Relaxed structures: WRh8

In WRh8, a fraction x of the Rh atoms was replaced by Co. Every composition used one cell of 9 atoms with 8 of these sites, and the atoms and the lattice relaxed.

WRh8 (I4/mmm), relaxed in PBEsol:
{"group": "I4/mmm", "cell": {"a": 8.06, "c": 3.796}, "sites": [["Rh", "8h", 0.163, 0.163, 0.5], ["Rh", "8i", 0, 0.3317, 0], ["W", "2a", 0, 0, 0]]}

WRh8 (I4/mmm), relaxed in HSE06:
{"group": "I4/mmm", "cell": {"a": 8.056, "c": 3.797}, "sites": [["Rh", "8h", 0.162, 0.162, 0.5], ["Rh", "8i", 0, 0.331, 0], ["W", "2a", 0, 0, 0]]}
